Relaxed structures: Ge/Si0.96875Ge0.03125 on Ge(110)

Each layer is strained to the substrate's lattice, and an alloy is one quasirandom cell.

A superlattice of the two layers (Ge66Si62), relaxed in r2SCAN:
128
Lattice="7.9903 0 0 0 11.3 0 0 0 31.1213" pbc="T T T"
Ge 0 0.025 0.965
Ge 3.995 0.017 0.959
Ge 1.994 4.216 0.965
Ge 5.997 4.216 0.965
Ge 3.995 5.645 0.991
Ge 0 5.665 0.96
Ge 1.993 9.88 0.964
Ge 5.997 9.88 0.964
Ge 0 1.409 2.987
Ge 3.995 1.407 2.982
Ge 1.997 2.828 2.986
Ge 5.994 2.828 2.986
Ge 0 7.057 2.981
Ge 3.995 7.057 2.992
Ge 1.997 8.48 2.981
Ge 5.993 8.48 2.981
Ge 0 0.001 4.989
Ge 3.995 0.001 4.988
Ge 1.998 4.236 4.99
Ge 5.992 4.236 4.99
Ge 0 5.652 4.988
Ge 3.995 5.652 4.995
Ge 1.997 9.885 4.988
Ge 5.993 9.885 4.988
Ge 0 1.41 6.991
Ge 3.995 1.41 6.991
Ge 1.997 2.826 6.992
Ge 5.993 2.826 6.992
Ge 0 7.061 6.99
Ge 3.995 7.062 6.994
Ge 1.998 8.476 6.991
Ge 5.993 8.476 6.991
Ge 0 0.001 8.994
Ge 3.995 0.001 8.993
Ge 1.998 4.235 8.994
Ge 5.993 4.235 8.994
Ge 0 5.651 8.993
Ge 3.995 5.651 8.994
Ge 1.997 9.886 8.993
Ge 5.993 9.886 8.993
Ge 0 1.41 10.997
Ge 3.995 1.41 10.996
Ge 1.998 2.826 10.996
Ge 5.993 2.826 10.996
Ge 0 7.06 10.996
Ge 3.995 7.06 10.996
Ge 1.998 8.477 10.996
Ge 5.993 8.477 10.996
Ge 0 0.004 13.002
Ge 3.995 0.004 13.002
Ge 1.998 4.232 13.001
Ge 5.992 4.232 13.001
Ge 0 5.654 13.002
Ge 3.995 5.655 13
Ge 1.997 9.882 13.002
Ge 5.993 9.882 13.002
Ge 0 1.396 15.022
Ge 3.995 1.396 15.023
Ge 1.998 2.839 15.021
Ge 5.993 2.839 15.021
Ge 0 7.047 15.022
Ge 3.995 7.048 15.017
Ge 1.998 8.489 15.021
Ge 5.993 8.489 15.021
Si 1.998 4.269 16.963
Si 5.992 4.269 16.963
Si 0 5.619 16.964
Si 3.995 5.616 16.957
Si 1.998 9.917 16.964
Si 5.993 9.917 16.964
Si 0 11.265 16.963
Si 3.995 11.266 16.965
Si 0 1.432 18.824
Si 3.995 1.432 18.829
Si 1.995 2.801 18.825
Si 5.995 2.801 18.825
Si 0 7.082 18.83
Si 3.995 7.08 18.819
Si 1.997 8.453 18.83
Si 5.993 8.453 18.83
Si 1.995 4.248 20.709
Si 5.996 4.248 20.709
Si 0 5.634 20.714
Si 3.995 5.613 20.684
Si 1.993 9.91 20.711
Si 5.997 9.91 20.711
Si 0 11.29 20.709
Si 3.995 11.284 20.715
Si 0 1.429 22.603
Si 3.995 1.429 22.604
Si 1.998 2.809 22.603
Si 5.992 2.809 22.603
Si 0 7.08 22.604
Ge 3.995 7.083 22.601
Si 1.971 8.481 22.604
Si 6.019 8.481 22.604
Si 1.995 4.248 24.497
Si 5.995 4.248 24.497
Si 0 5.635 24.495
Si 3.995 5.614 24.517
Si 1.993 9.909 24.499
Si 5.997 9.909 24.499
Si 0 11.29 24.498
Si 3.995 11.285 24.494
Si 0 1.431 26.383
Si 3.995 1.428 26.384
Si 1.994 2.804 26.384
Si 5.996 2.804 26.384
Si 0 7.079 26.384
Si 3.995 7.075 26.385
Si 1.997 8.457 26.384
Si 5.993 8.457 26.384
Si 3.995 5.609 28.247
Si 1.995 4.252 28.266
Si 5.996 4.252 28.266
Si 0 5.631 28.269
Si 1.993 9.914 28.265
Si 5.997 9.914 28.265
Si 0 11.287 28.265
Si 3.995 11.281 28.27
Si 0 1.445 30.137
Si 3.995 1.445 30.136
Si 1.997 2.794 30.137
Si 5.993 2.794 30.137
Si 0 7.095 30.137
Ge 3.995 7.098 30.14
Si 1.97 8.468 30.138
Si 6.02 8.468 30.138
